Relaxed crystal structures

Ag2Ni3O6 (C2/m), relaxed in r2SCAN+U:
{"group": "C2/m", "cell": {"a": 4.974, "b": 8.56, "c": 6.468, "beta": 109.42}, "sites": [["Ni", "2a", 0, 0, 0], ["Ni", "4g", 0, 0.3363, 0], ["Ag", "4h", 0, 0.1717, 0.5], ["O", "4i", 0.4279, 0, 0.1616], ["O", "8j", 0.8903, 0.1765, 0.1616]]}

NiS2O7 (P21), relaxed in r2SCAN+U:
{"group": "P2_1", "cell": {"a": 4.826, "b": 8.084, "c": 6.968, "beta": 108.12}, "sites": [["Ni", "2a", 0.212, 0.25, 0.2231], ["S", "2a", 0.7842, 0.476, 0.4049], ["S", "2a", 0.6031, 0.0642, 0.9912], ["O", "2a", 0.3927, 0.0649, 0.1009], ["O", "2a", 0.804, 0.2016, 0.0339], ["O", "2a", 0.2657, 0.4027, 0.0051], ["O", "2a", 0.6098, 0.3307, 0.4097], ["O", "2a", 0.0334, 0.4433, 0.3365], ["O", "2a", 0.5759, 0.6055, 0.2445], ["O", "2a", 0.8615, 0.5747, 0.5859]]}

NiCrO3(SeO4) (P21), relaxed in r2SCAN+U:
{"group": "P2_1", "cell": {"a": 5.023, "b": 8.148, "c": 7.504, "beta": 105.95}, "sites": [["Ni", "2a", 0.2184, 0.25, 0.2278], ["Cr", "2a", 0.7841, 0.491, 0.3914], ["Se", "2a", 0.6077, 0.0671, 1.0066], ["O", "2a", 0.3951, 0.0572, 0.1357], ["O", "2a", 0.8299, 0.216, 0.0578], ["O", "2a", 0.2609, 0.387, 0.0087], ["O", "2a", 0.5969, 0.3321, 0.3946], ["O", "2a", 0.0661, 0.4398, 0.3423], ["O", "2a", 0.5848, 0.6225, 0.2148], ["O", "2a", 0.8515, 0.5969, 0.5795]]}

NiS2O7 (P21/c), relaxed in r2SCAN+U:
{"group": "P2_1/c", "cell": {"a": 7.222, "b": 10.123, "c": 8.155, "beta": 107.54}, "sites": [["Ni", "4e", 0.2346, 0.6057, 0.7594], ["S", "4e", 0.4481, 0.6378, 0.1967], ["S", "4e", 0.1198, 0.5991, 0.3195], ["O", "4e", 0.0742, 0.7267, 0.2364], ["O", "4e", 0.3258, 0.6114, 0.0242], ["O", "4e", 0.6354, 0.5737, 0.2455], ["O", "4e", 0.1333, 0.5975, 0.4986], ["O", "4e", 0.0049, 0.4935, 0.2197], ["O", "4e", 0.3435, 0.5649, 0.3234], ["O", "4e", 0.4636, 0.7767, 0.2452]]}

NiCr2O7 (Pa-3), relaxed in r2SCAN+U:
{"group": "Pa-3", "cell": {"a": 8.51}, "sites": [["Ni", "4a", 0, 0, 0], ["Cr", "8c", 0.382, 0.382, 0.382], ["O", "4b", 0.5, 0.5, 0.5], ["O", "24d", 0.0595, 0.7027, 0.3961]]}

NiCr2O7 (C2/c), relaxed in r2SCAN+U:
{"group": "C2/c", "cell": {"a": 7.179, "b": 7.942, "c": 9.486, "beta": 104.1}, "sites": [["Ni", "4a", 0, 0, 0], ["Cr", "8f", 0.1901, 0.3748, 0.2004], ["O", "4e", 0, 0.4793, 0.25], ["O", "8f", 0.113, 0.1982, 0.125], ["O", "8f", 0.1457, 0.1597, 0.6525], ["O", "8f", 0.2272, 0.0083, 0.9093]]}
